Relaxed structures from a DFT study of interstitial H near the interface of amorphous HfO2 on amorphous In3GaZn2O8

They can include metastable forms and reference structures, such as a clean host or a free molecule. Learned potentials proposed many of the starting structures, and made any amorphous part.

A periodic cell (Ga10HHf40In30O160Zn20, charge -1), relaxed in r2SCAN:
261
Lattice="11 0 0 0 11 0 0 0 26.6804" pbc="T T T"
O 7.818 0.78 0.054
In 1.744 9.228 0.236
O 4.356 5.672 0.342
O 4.949 0.044 0.528
O 3.471 8.223 0.727
Ga 0.923 4.087 0.757
In 9.515 1.964 0.857
O 10.569 5.392 0.978
Zn 5.04 1.914 1.057
O 0.469 7.747 1.113
O 7.012 5.319 1.414
Zn 6.918 7.397 1.461
O 7.393 9.572 1.509
O 8.887 7.338 1.594
In 9.593 9.434 1.774
In 1.845 0.957 1.924
O 0.572 2.63 1.923
In 4.857 9.494 1.931
O 0.679 10.199 1.859
O 1.98 5.044 2.025
Zn 7.199 0.429 2.138
In 3.661 6.493 2.107
In 8.89 5.269 2.337
O 9.215 0.462 2.432
O 3.545 2.162 2.387
Ga 0.739 6.435 2.427
O 6.402 2.306 2.467
Zn 5.933 4.159 2.451
O 9.118 3.212 2.767
O 5.37 7.605 2.781
O 3.099 10.41 2.896
Zn 3.035 3.779 3.317
O 2.116 7.335 3.317
O 4.601 5.013 3.494
O 5.778 10.734 3.489
O 10.507 5.928 3.696
In 1.518 9.251 3.673
Zn 4.215 0.851 3.783
Zn 7.708 2.411 3.931
O 10.246 9.111 3.871
In 10.985 3.377 3.961
O 0.683 1.271 4.245
O 7.88 5.633 4.234
In 9.925 0.154 4.469
In 5.76 6.584 4.669
In 9.227 7.393 4.651
O 1.848 3.918 4.807
O 7.989 0.695 4.934
O 7.271 8.103 4.888
In 6.62 9.964 5.272
O 3.485 1.35 5.45
O 9.792 3.652 5.633
O 7.041 3.1 5.659
O 3.831 6.915 5.687
O 1.831 9.315 5.738
Ga 8.089 4.647 5.836
In 1.525 1.175 6.203
In 2.598 5.269 6.203
O 4.726 9.723 6.295
O 6.309 5.509 6.365
O 10.633 0.06 6.496
O 9.889 7.944 6.541
Ga 3.335 8.483 6.503
Ga 4.245 0.427 6.864
In 7.617 1.433 6.942
Zn 5.49 3.604 6.853
Zn 0.297 9.195 6.948
O 7.423 10.361 7.184
O 5.55 1.585 7.397
O 8.811 5.317 7.436
O 3.811 4.237 7.492
O 1.007 5.539 7.465
In 10.569 3.985 7.652
O 2.724 0.318 7.874
O 0.842 2.263 7.91
Ga 9.137 7.057 7.924
O 9.061 2.331 8.076
Zn 6.357 6.068 8.17
O 2.835 8.107 8.247
In 10.307 0.589 8.546
O 7.531 7.56 8.742
O 6.323 4.086 8.8
O 0.487 9.77 8.84
Zn 1.465 6.736 8.955
In 7.013 9.682 9.076
Zn 2.127 1.944 9.337
O 10.406 7.027 9.272
Zn 5.399 1.314 9.4
In 4.3 4.469 9.543
In 2.632 9.809 9.496
O 4.955 10.383 9.584
O 7.268 1.199 9.697
In 8.007 3.357 9.743
O 9.043 10.032 9.714
O 10.037 4.244 9.788
O 5.263 6.438 9.818
O 3.976 2.45 9.88
O 2.638 5.653 10.225
Ga 10.505 8.804 10.238
O 10.421 1.204 10.508
O 2.304 0.459 10.724
O 1.333 8.028 10.691
Ga 9.795 5.911 10.767
In 7.003 7.069 10.997
In 3.748 7.202 11.099
In 8.519 0.562 11.239
O 1.643 2.966 11.179
O 7.999 5.263 11.16
O 6.638 9.1 11.156
O 9.161 7.666 11.321
In 10.595 3.035 11.585
O 3.54 9.162 11.596
Ga 5.142 10.137 11.556
Zn 0.758 0.394 11.841
O 8.484 2.693 11.759
In 3.552 1.926 11.924
O 4.046 4.081 12.087
In 2.02 4.793 12.102
O 10.801 9.698 12.062
O 5.424 0.894 12.225
O 10.861 5.245 12.169
O 5.386 6.768 12.534
In 1.345 8.357 12.774
Zn 8.045 4.217 12.896
O 8.068 10.702 13.036
O 10.809 1.513 13.149
In 9.129 8.801 13.093
O 2.579 6.596 13.176
Ga 4.977 5.107 13.261
O 2.597 1.004 13.562
O 5.209 9.864 13.682
O 6.39 4.091 13.786
O 10.709 7.513 13.865
O 1.214 3.93 13.954
O 7.719 7.688 14.044
Zn 5.867 8.051 13.98
Hf 6.357 0.431 14.224
Zn 3.378 10.384 14.338
O 9.196 4.595 14.405
Hf 10.969 5.597 14.376
Zn 9.77 0.719 14.675
Hf 1.173 2.033 14.698
O 2.245 8.78 14.659
O 4.312 5.303 14.998
O 5.188 1.93 15.087
Hf 3.131 7 15.342
O 8.074 0.429 15.398
O 0.477 10.947 15.372
Zn 8.28 6.718 15.557
O 10.415 2.423 15.667
O 4.894 7.985 15.665
Hf 5.815 3.893 15.769
O 1.478 5.925 15.825
O 2.444 2.395 16.237
O 5.858 10.783 16.196
O 9.992 5.958 16.254
O 3.108 10.74 16.287
O 7.482 2.799 16.371
Hf 9.247 3.873 16.434
O 6.95 5.452 16.368
Hf 1.359 9.745 16.671
Hf 4.346 1.216 16.871
O 7.636 7.959 17.021
Hf 5.807 8.943 17.201
Hf 7.784 0.913 17.33
O 4.675 3.383 17.339
O 2.504 7.844 17.264
O 10.798 8.297 17.358
O 0.118 4.102 17.598
Hf 0.646 6.427 17.66
O 9.477 10.691 17.663
Hf 1.997 3.312 17.932
O 8.607 4.648 18.219
O 9.211 2.072 18.287
Hf 7.064 6.029 18.341
Hf 9.037 8.807 18.326
O 5.963 1.279 18.354
O 5.3 7.397 18.416
O 4.483 9.914 18.521
O 7.221 10.02 18.529
O 1.281 10.668 18.468
O 3.357 1.882 18.684
O 2.18 5.193 18.691
O 0.876 2.117 19.128
Hf 10.47 0.559 19.255
O 5.951 4.828 19.315
Hf 3.588 8.154 19.36
Hf 5.258 3.003 19.479
Hf 10.018 3.675 19.456
O 10.668 5.874 19.487
O 8.326 7.199 19.47
O 1.478 7.722 19.699
O 10.011 9.479 19.985
Hf 2.496 0.661 20.089
Hf 5.897 10.674 20.06
O 6.794 2.489 20.621
Hf 1.523 5.783 20.632
O 3.603 6.574 20.629
O 4.514 1.015 20.731
O 9.817 1.946 20.75
O 2.7 9.692 20.727
O 8.699 4.487 20.763
O 5.055 9.014 20.906
O 0.632 0.173 21.007
O 0.509 3.993 20.998
O 4.241 3.691 21.123
Hf 9.309 6.35 21.13
Hf 0.688 9.063 21.193
O 7.306 10.597 21.426
O 2.302 1.914 21.706
O 0.123 7.006 21.843
Hf 0.339 2.156 22.089
Hf 7.508 3.503 22.135
O 8.018 7.573 22.101
Hf 4.391 5.508 22.193
O 6.417 5.256 22.288
O 2.252 5.629 22.527
Hf 4.164 2.143 22.645
Hf 3.866 9.124 22.593
Hf 8.169 9.466 22.729
O 1.931 8.566 22.828
O 10.181 9.412 22.805
O 9.087 5.439 23.026
O 4.165 0.02 23.112
O 6.161 2.298 23.306
O 4.695 7.35 23.275
O 8.845 2.576 23.458
O 4.065 4.069 23.605
O 0.614 0.668 23.718
O 0.393 3.262 23.79
Hf 7.361 6.396 23.804
Hf 1.355 6.84 23.841
H 7.498 4.362 24.195
O 7.33 8.491 24.341
O 8.56 10.883 24.317
O 3.225 1.855 24.541
Hf 9.601 4.214 24.652
Hf 10.495 10.281 24.695
Hf 7.438 1.688 24.821
O 6.108 0.082 24.931
O 10.964 5.902 24.945
O 3.716 9.185 24.871
O 5.767 5.8 25.021
O 2.8 6.272 25.074
Hf 1.16 1.951 25.241
O 0.58 8.517 25.233
Hf 4.096 0.112 25.255
Hf 3.949 4.266 25.586
O 8.501 6.047 25.571
Hf 4.487 7.351 25.571
O 8.278 3.206 26.027
Hf 7.288 9.795 26.073
O 10.743 0.673 26.16
O 5.438 3.041 26.204
O 10.75 3.224 26.185
O 9.313 9.118 26.244
O 2.291 3.453 26.344
Zn 6.89 4.642 26.271
Hf 10.093 7.098 26.388
O 2.309 0.296 26.456
O 5.99 8.275 26.607

A periodic cell (Ga10HHf40In30O160Zn20, charge -1), relaxed in r2SCAN:
261
Lattice="11 0 0 0 11 0 0 0 26.6804" pbc="T T T"
In 1.745 9.29 0.21
O 5.11 3.587 0.287
O 4.283 5.972 0.319
O 5.129 10.987 0.498
Ga 0.823 4.069 0.752
O 3.494 8.368 0.754
In 9.592 1.812 0.929
O 10.508 5.377 0.948
Zn 5.083 1.827 1.015
O 0.494 7.731 1.069
O 7.017 5.388 1.465
Zn 6.931 7.437 1.498
O 7.428 9.62 1.53
O 8.908 7.346 1.601
In 9.632 9.39 1.8
O 0.58 2.595 1.907
O 0.708 10.19 1.883
In 1.89 0.949 1.961
O 1.958 5.047 1.972
In 4.856 9.543 1.987
Zn 5.748 4.109 2.172
In 3.647 6.575 2.153
Zn 7.209 0.416 2.255
O 3.567 2.145 2.428
In 8.87 5.25 2.369
Ga 0.734 6.435 2.4
O 9.237 0.406 2.465
O 6.438 2.26 2.463
O 9.142 3.189 2.778
O 5.381 7.653 2.807
O 3.118 10.43 2.967
Zn 3.035 3.807 3.267
O 2.087 7.333 3.334
O 4.603 5.038 3.43
O 5.774 10.728 3.561
O 10.517 5.913 3.676
In 1.532 9.258 3.702
Zn 4.243 0.897 3.834
Zn 7.674 2.458 3.937
O 10.271 9.099 3.902
In 10.99 3.379 3.981
O 0.677 1.276 4.271
O 7.918 5.631 4.278
In 9.929 0.142 4.509
In 5.788 6.537 4.644
In 9.251 7.376 4.673
O 1.862 3.934 4.776
O 7.991 0.693 4.934
O 7.289 8.084 4.893
In 6.633 9.933 5.315
O 3.492 1.35 5.503
O 7.05 3.094 5.684
O 9.804 3.656 5.659
O 3.844 6.899 5.676
O 1.852 9.302 5.765
Ga 8.097 4.64 5.872
In 1.532 1.157 6.226
In 2.607 5.256 6.199
O 4.744 9.703 6.347
O 6.31 5.497 6.374
O 10.648 0.036 6.52
Ga 3.357 8.457 6.518
O 9.906 7.924 6.563
Ga 4.253 0.408 6.902
In 7.628 1.423 6.941
Zn 5.492 3.587 6.867
Zn 0.317 9.172 6.971
O 7.461 10.35 7.204
O 5.566 1.566 7.418
O 3.812 4.223 7.497
O 8.809 5.302 7.475
O 1.016 5.523 7.467
In 10.579 3.973 7.673
O 2.727 0.301 7.904
O 0.845 2.248 7.926
Ga 9.137 7.047 7.943
O 9.066 2.316 8.089
Zn 6.355 6.06 8.176
O 2.844 8.085 8.261
In 10.306 0.571 8.562
O 6.325 4.072 8.811
O 7.529 7.553 8.753
O 0.494 9.754 8.858
Zn 1.47 6.718 8.959
In 7.022 9.678 9.094
Zn 2.132 1.923 9.348
O 10.411 7.011 9.286
Zn 5.413 1.306 9.421
In 4.302 4.454 9.547
In 2.638 9.79 9.512
O 4.968 10.373 9.598
O 7.279 1.182 9.722
O 9.05 10.018 9.733
In 8.01 3.342 9.753
O 10.041 4.227 9.803
O 5.265 6.425 9.826
O 3.981 2.435 9.889
O 2.64 5.635 10.228
Ga 10.509 8.788 10.249
O 10.426 1.193 10.519
O 2.311 0.443 10.739
O 1.34 8.009 10.699
Ga 9.794 5.896 10.776
In 7.002 7.058 11.004
In 3.746 7.187 11.103
O 1.646 2.949 11.188
O 7.997 5.25 11.167
O 6.652 9.093 11.174
In 8.53 0.548 11.263
O 9.159 7.649 11.332
In 10.599 3.022 11.597
O 3.544 9.148 11.594
Ga 5.149 10.12 11.571
Zn 0.76 0.375 11.844
O 8.487 2.682 11.773
In 3.555 1.912 11.932
O 4.053 4.067 12.094
In 2.025 4.778 12.104
O 10.799 9.682 12.066
O 5.429 0.886 12.238
O 10.865 5.235 12.174
O 5.386 6.765 12.543
In 1.344 8.344 12.776
Zn 8.042 4.206 12.904
In 9.128 8.783 13.101
O 8.081 10.693 13.067
O 10.804 1.488 13.153
O 2.576 6.58 13.176
Ga 4.975 5.104 13.264
O 2.604 0.985 13.568
O 5.21 9.845 13.673
O 6.394 4.109 13.809
O 1.213 3.908 13.947
O 10.712 7.502 13.869
Zn 5.863 8.037 14.004
O 7.718 7.687 14.071
Hf 6.351 0.423 14.228
Zn 3.381 10.361 14.336
O 9.205 4.575 14.406
Hf 10.973 5.585 14.371
Zn 9.766 0.695 14.686
Hf 1.169 2.014 14.688
O 2.245 8.77 14.65
O 4.305 5.302 14.999
O 5.198 1.94 15.096
Hf 3.123 6.998 15.347
O 8.059 0.468 15.414
O 0.469 10.921 15.375
Zn 8.283 6.729 15.588
O 10.426 2.41 15.671
O 4.886 7.977 15.691
Hf 5.805 3.916 15.784
O 1.485 5.89 15.82
O 2.453 2.376 16.215
O 9.998 5.965 16.24
O 5.831 10.757 16.167
O 3.105 10.716 16.289
O 7.473 2.834 16.39
Hf 9.261 3.866 16.426
O 6.92 5.483 16.389
Hf 1.358 9.733 16.685
Hf 4.322 1.213 16.84
O 7.634 7.973 17.05
O 2.455 7.828 17.241
Hf 5.8 8.952 17.219
Hf 7.78 0.949 17.338
O 4.622 3.432 17.346
O 10.785 8.3 17.381
O 0.144 4.13 17.577
Hf 0.655 6.434 17.647
O 9.471 10.71 17.667
Hf 2.025 3.335 17.896
O 9.239 2.109 18.244
O 8.639 4.681 18.198
O 5.914 1.291 18.288
Hf 9.035 8.829 18.345
Hf 7.078 6.032 18.36
O 5.313 7.404 18.457
O 4.493 9.92 18.541
O 7.217 10.059 18.536
O 1.279 10.689 18.472
O 3.343 1.889 18.664
O 2.199 5.194 18.715
O 0.881 2.163 19.111
Hf 10.479 0.588 19.232
O 5.993 4.804 19.342
Hf 5.215 3.003 19.447
Hf 10.059 3.708 19.427
O 10.7 5.898 19.494
O 8.355 7.203 19.486
Hf 3.653 8.177 19.458
O 1.535 7.74 19.758
O 10.024 9.496 19.991
Hf 2.487 0.7 20.097
Hf 5.908 10.747 20.062
O 6.838 2.386 20.427
Hf 1.554 5.79 20.645
O 4.499 1.077 20.713
O 9.805 1.975 20.708
O 8.698 4.52 20.709
O 3.658 6.578 20.697
O 2.713 9.752 20.763
O 5.066 9.071 20.927
O 0.619 0.207 21.005
O 0.477 4.019 21.033
Hf 9.308 6.351 21.145
O 4.293 3.728 21.164
Hf 0.711 9.09 21.197
O 7.324 10.629 21.419
O 2.273 1.969 21.697
Hf 7.494 3.423 21.948
O 0.124 6.981 21.877
Hf 0.293 2.169 22.093
O 8.006 7.586 22.073
Hf 4.418 5.508 22.291
O 6.431 5.152 22.406
O 2.268 5.607 22.545
Hf 3.897 9.182 22.645
Hf 4.116 2.192 22.667
Hf 8.213 9.491 22.699
O 1.972 8.557 22.823
O 10.228 9.383 22.776
O 4.186 0.094 23.101
O 6.169 2.267 23.099
O 8.916 5.375 23.072
O 8.839 2.615 23.286
O 4.832 7.42 23.283
O 0.594 0.68 23.711
O 4.1 4.061 23.717
O 0.379 3.251 23.824
Hf 7.315 6.52 23.818
Hf 1.337 6.851 23.823
O 7.492 8.496 24.344
O 8.653 10.89 24.251
O 3.134 1.842 24.521
Hf 9.633 4.173 24.588
Hf 7.362 1.604 24.658
Hf 10.524 10.249 24.68
O 6.208 10.804 24.742
O 10.951 5.88 24.924
O 3.736 9.271 24.866
O 5.764 5.825 25.017
O 2.835 6.333 25.018
Hf 4.235 0.235 25.248
O 0.603 8.49 25.211
Hf 1.172 1.905 25.258
H 5.528 1.854 25.463
O 7.911 3.422 25.486
O 8.463 6.07 25.526
Hf 4.516 7.486 25.592
Hf 3.828 4.472 25.68
Hf 7.351 9.818 26.091
O 10.866 0.552 26.202
O 10.546 3.119 26.217
O 2.128 3.575 26.231
Zn 6.823 4.766 26.329
O 9.356 9.123 26.257
Hf 10.072 7.083 26.373
O 2.429 0.361 26.52
O 7.9 0.879 26.619
O 6.092 8.264 26.572

A periodic cell (Ga10HHf40In30O160Zn20, net moment 1 μB), relaxed in r2SCAN:
261
Lattice="11 0 0 0 11 0 0 0 26.6804" pbc="T T T"
O 4.362 5.727 0.311
In 1.746 9.254 0.295
O 5.111 10.976 0.475
Ga 0.835 4.066 0.747
O 3.503 8.247 0.697
O 10.496 5.358 0.875
In 9.665 1.805 1.001
Zn 5.082 1.854 1.074
O 0.434 7.746 1.122
O 7.001 5.266 1.433
Zn 6.917 7.363 1.444
O 8.866 7.314 1.548
O 7.441 9.646 1.468
In 9.643 9.353 1.813
O 0.585 2.599 1.901
O 0.727 10.181 1.925
O 1.952 5.03 1.981
In 4.871 9.498 1.962
In 1.867 0.942 2.089
In 3.686 6.482 2.103
In 8.893 5.246 2.33
Zn 7.256 0.363 2.37
O 3.584 2.148 2.406
Ga 0.767 6.445 2.426
O 9.26 0.367 2.494
O 6.439 2.231 2.498
Zn 5.959 4.084 2.525
O 9.148 3.178 2.758
O 5.402 7.595 2.753
O 3.153 10.389 2.958
Zn 3.04 3.776 3.324
O 2.159 7.32 3.298
O 4.604 5.007 3.476
O 5.806 10.664 3.561
O 10.533 5.873 3.659
Zn 4.302 0.864 3.814
In 1.585 9.219 3.785
O 10.301 9.046 3.9
Zn 7.774 2.411 3.972
In 10.986 3.413 3.993
O 0.721 1.281 4.229
O 7.898 5.607 4.221
In 9.989 0.096 4.541
In 5.773 6.574 4.675
In 9.261 7.349 4.702
O 1.871 3.876 4.84
O 8.036 0.666 4.943
O 7.294 8.069 4.896
In 6.666 9.919 5.365
O 3.539 1.374 5.451
O 7.05 3.078 5.66
O 9.787 3.664 5.658
Ga 8.079 4.643 5.848
O 3.878 6.889 5.752
O 1.896 9.167 5.847
In 1.569 1.344 6.209
In 2.62 5.248 6.239
O 6.314 5.469 6.354
O 4.767 9.708 6.383
O 10.743 0.093 6.53
O 9.896 7.997 6.566
Ga 3.422 8.43 6.635
Ga 4.266 0.433 6.869
Zn 5.49 3.573 6.86
In 7.645 1.435 6.956
Zn 0.334 9.21 6.992
O 7.504 10.363 7.231
O 5.582 1.567 7.423
O 8.804 5.37 7.428
O 3.808 4.181 7.516
O 1 5.581 7.45
In 10.55 4.028 7.683
O 2.728 0.388 7.85
O 0.859 2.343 7.937
Ga 9.127 7.114 7.941
O 9.077 2.338 8.101
Zn 6.45 6.039 8.154
O 2.988 8.099 8.448
In 10.342 0.604 8.569
O 6.358 4.056 8.79
O 7.528 7.596 8.758
O 0.54 9.768 8.888
Zn 1.395 6.704 8.99
In 7.045 9.722 9.127
O 10.387 7.045 9.287
Zn 5.418 1.324 9.426
Zn 2.111 2.07 9.391
In 2.651 9.969 9.463
In 4.351 4.454 9.556
O 4.927 10.4 9.615
O 7.283 1.161 9.733
O 9.09 10.045 9.748
In 8.021 3.346 9.773
O 10.03 4.273 9.809
O 5.329 6.402 9.76
O 3.998 2.455 9.914
O 2.674 5.648 10.187
Ga 10.527 8.803 10.28
O 10.449 1.248 10.52
In 3.736 7.387 10.645
O 2.301 0.537 10.749
O 1.302 7.916 10.746
Ga 9.78 5.936 10.793
In 6.981 7.084 11.037
O 1.651 3.029 11.193
O 7.984 5.281 11.176
O 6.601 9.113 11.166
In 8.569 0.577 11.27
O 9.146 7.685 11.344
In 10.612 3.077 11.623
O 3.486 9.17 11.612
Ga 5.107 10.147 11.588
O 8.497 2.708 11.788
Zn 0.76 0.4 11.855
In 3.557 1.964 11.96
O 4.043 4.099 12.103
In 2.044 4.872 12.079
O 10.829 9.7 12.074
O 5.42 0.909 12.25
O 10.868 5.278 12.178
O 5.251 6.832 12.469
In 1.377 8.359 12.795
Zn 8.078 4.256 12.91
O 8.066 10.699 13.047
In 9.127 8.804 13.117
O 10.797 1.513 13.158
Ga 4.984 5.17 13.22
O 2.259 6.5 13.447
O 2.593 1.004 13.576
O 5.186 9.873 13.687
O 6.404 4.171 13.774
O 1.21 3.916 13.942
O 10.689 7.584 13.93
Zn 5.81 8.04 13.949
O 7.671 7.68 14.021
Hf 6.352 0.434 14.206
O 9.255 4.653 14.392
Hf 0.072 5.667 14.378
Zn 3.369 10.388 14.355
Zn 9.765 0.722 14.679
Hf 1.167 2.057 14.678
O 2.244 8.792 14.719
O 4.324 5.329 14.979
O 5.2 1.959 15.075
O 8.064 0.445 15.396
Hf 3.112 6.972 15.379
O 0.457 10.942 15.38
Zn 8.299 6.731 15.525
O 10.414 2.421 15.68
Hf 5.815 3.928 15.735
O 4.877 7.995 15.67
O 1.522 5.845 15.95
O 2.463 2.413 16.211
O 5.843 10.801 16.195
O 7.489 2.832 16.346
O 10.026 6.004 16.25
O 3.098 10.765 16.311
Hf 9.26 3.907 16.372
O 6.948 5.478 16.363
Hf 1.353 9.753 16.645
Hf 4.333 1.252 16.833
O 7.632 7.968 17.027
Hf 5.797 8.95 17.187
Hf 7.763 0.944 17.308
O 4.675 3.432 17.339
O 2.499 7.842 17.326
O 10.798 8.324 17.383
O 0.109 4.117 17.588
Hf 0.632 6.455 17.685
O 9.455 10.703 17.655
Hf 1.986 3.337 17.89
O 8.625 4.668 18.171
O 5.93 1.309 18.338
O 9.188 2.079 18.284
Hf 7.074 6.027 18.33
Hf 9.022 8.825 18.317
O 5.298 7.397 18.419
O 4.478 9.911 18.531
O 7.207 10.045 18.538
O 1.255 10.688 18.473
O 3.328 1.915 18.666
O 2.176 5.169 18.749
O 0.842 2.149 19.11
Hf 10.433 0.575 19.233
Hf 3.58 8.154 19.336
Hf 5.206 3.025 19.441
Hf 10.042 3.688 19.393
O 5.987 4.823 19.364
O 10.675 5.872 19.506
O 8.347 7.197 19.471
O 1.463 7.707 19.747
Hf 2.438 0.664 20.032
O 9.981 9.483 20.002
Hf 5.886 10.72 20.038
O 6.733 2.423 20.615
O 8.665 4.543 20.645
Hf 1.526 5.761 20.649
O 4.446 1.036 20.71
O 9.742 1.974 20.722
O 3.62 6.596 20.65
O 2.692 9.716 20.717
O 5.081 9.053 20.907
O 0.586 0.194 20.999
O 4.188 3.699 21.107
O 0.429 3.996 21.055
Hf 9.312 6.356 21.117
Hf 0.688 9.075 21.186
O 7.298 10.669 21.427
O 2.215 1.922 21.696
O 0.114 6.968 21.894
Hf 7.616 3.494 21.951
Hf 0.218 2.145 22.109
O 8.037 7.591 22.085
Hf 4.408 5.498 22.181
O 6.424 5.133 22.394
O 2.286 5.607 22.54
Hf 3.989 2.112 22.564
Hf 3.915 9.129 22.574
Hf 8.205 9.508 22.664
O 1.971 8.564 22.816
O 10.226 9.372 22.794
O 8.884 5.305 23.028
O 4.21 0.046 23.086
O 4.801 7.344 23.244
O 8.939 2.554 23.276
O 6.16 2.512 23.388
O 4.115 4.029 23.626
O 0.57 0.666 23.72
O 0.438 3.253 23.822
H 5.743 3.298 23.807
Hf 7.289 6.551 23.794
Hf 1.371 6.86 23.817
O 7.267 8.62 24.256
O 8.641 10.874 24.258
O 3.169 1.82 24.503
Hf 9.742 4.222 24.572
Hf 7.627 1.644 24.75
Hf 10.532 10.201 24.7
O 3.818 9.206 24.825
O 6.172 0.216 24.892
O 10.971 5.891 24.899
O 5.793 5.788 24.994
O 2.832 6.292 25.037
Hf 4.142 0.134 25.241
O 0.616 8.475 25.248
Hf 1.163 1.858 25.279
O 8.019 3.519 25.45
O 8.467 6.219 25.435
Hf 3.821 4.328 25.601
Hf 4.519 7.38 25.577
Hf 7.285 9.861 26.085
O 10.859 0.512 26.21
O 10.579 3.076 26.189
O 9.291 9.114 26.202
O 5.255 3.119 26.308
O 2.148 3.501 26.261
Zn 6.726 4.646 26.33
Hf 10.06 7.098 26.356
O 2.413 0.298 26.481
O 7.991 0.953 26.629
O 6.079 8.251 26.555
